Relaxed crystal structures

Na2HfS3 (C2/m), relaxed in r2SCANh:
{"group": "C2/m", "cell": {"a": 6.615, "b": 11.466, "c": 6.924, "beta": 108.85}, "sites": [["Hf", "4g", 0, 0.1682, 0], ["Na", "2b", 0, 0.5, 0], ["Na", "2c", 0, 0, 0.5], ["Na", "4h", 0, 0.6575, 0.5], ["S", "4i", 0.2116, 0, 0.2202], ["S", "8j", 0.2562, 0.3184, 0.2209]]}

NaHfS2 (R-3m), relaxed in r2SCANh:
{"group": "R-3m", "cell": {"a": 3.631, "c": 20.252}, "sites": [["Na", "3a", 0, 0, 0], ["Hf", "3b", 0, 0, 0.5], ["S", "6c", 0, 0, 0.2411]]}

Na2ZrS3 (C2/m), relaxed in r2SCANh:
{"group": "C2/m", "cell": {"a": 6.654, "b": 11.533, "c": 6.933, "beta": 108.93}, "sites": [["Zr", "4g", 0, 0.1682, 0], ["Na", "2b", 0, 0.5, 0], ["Na", "2c", 0, 0, 0.5], ["Na", "4h", 0, 0.658, 0.5], ["S", "4i", 0.2135, 0, 0.2222], ["S", "8j", 0.2559, 0.3191, 0.2225]]}

Na2MgS2 (Ibam), relaxed in r2SCANh:
{"group": "Ibam", "cell": {"a": 6.726, "b": 10.841, "c": 6.14}, "sites": [["Mg", "4a", 0, 0, 0.25], ["Na", "8j", 0.1304, 0.3557, 0], ["S", "8j", 0.2204, 0.1086, 0]]}

Na2HfS3 (C2/c), relaxed in r2SCANh:
{"group": "C2/c", "cell": {"a": 6.617, "b": 11.46, "c": 13.296, "beta": 99.68}, "sites": [["Na", "8f", 0.2366, 0.0791, 0], ["Na", "4d", 0.25, 0.25, 0.5], ["Na", "4e", 0, 0.0848, 0.25], ["Hf", "4e", 0, 0.4175, 0.25], ["Hf", "4e", 0, 0.7493, 0.25], ["S", "8f", 0.1448, 0.2661, 0.1399], ["S", "8f", 0.0997, 0.5841, 0.1395], ["S", "8f", 0.1436, 0.9033, 0.1395]]}

Na2HfS3 (Fddd), relaxed in r2SCANh:
{"group": "Fddd", "origin": 2, "cell": {"a": 7.865, "b": 10.946, "c": 22.901}, "sites": [["Hf", "16g", 0.125, 0.125, 0.7096], ["Na", "16g", 0.125, 0.125, 0.047], ["Na", "16g", 0.125, 0.125, 0.8776], ["S", "16e", 0.8403, 0.125, 0.125], ["S", "32h", 0.635, 0.3594, 0.0344]]}
